Relaxed crystal structures

CaPdAg (Pnma), relaxed in r2SCAN:
{"group": "Pnma", "cell": {"a": 7.176, "b": 4.15, "c": 8.502}, "sites": [["Ca", "4c", 0.0431, 0.25, 0.1812], ["Pd", "4c", 0.2515, 0.25, 0.8695], ["Ag", "4c", 0.1315, 0.25, 0.5603]]}

SrCaPd (Pnma), relaxed in PBE:
{"group": "Pnma", "cell": {"a": 8.25, "b": 4.622, "c": 9.519}, "sites": [["Sr", "4c", 0.0244, 0.25, 0.172], ["Pd", "4c", 0.2747, 0.25, 0.8749], ["Ca", "4c", 0.1453, 0.25, 0.5631]]}

CaPdSb (Pnma), relaxed in PBE:
{"group": "Pnma", "cell": {"a": 7.412, "b": 4.668, "c": 7.992}, "sites": [["Ca", "4c", 0.0051, 0.25, 0.2031], ["Pd", "4c", 0.3142, 0.25, 0.9197], ["Sb", "4c", 0.1989, 0.25, 0.5933]]}

YPdGa (Pnma), relaxed in PBE:
{"group": "Pnma", "cell": {"a": 6.997, "b": 4.477, "c": 7.638}, "sites": [["Y", "4c", 0.0144, 0.25, 0.2013], ["Pd", "4c", 0.2868, 0.25, 0.9077], ["Ga", "4c", 0.1826, 0.25, 0.5792]]}

CaYPd (Pnma), relaxed in PBE:
{"group": "Pnma", "cell": {"a": 7.888, "b": 4.553, "c": 9.035}, "sites": [["Ca", "4c", 0.0234, 0.25, 0.1693], ["Pd", "4c", 0.2775, 0.25, 0.8841], ["Y", "4c", 0.1471, 0.25, 0.5697]]}
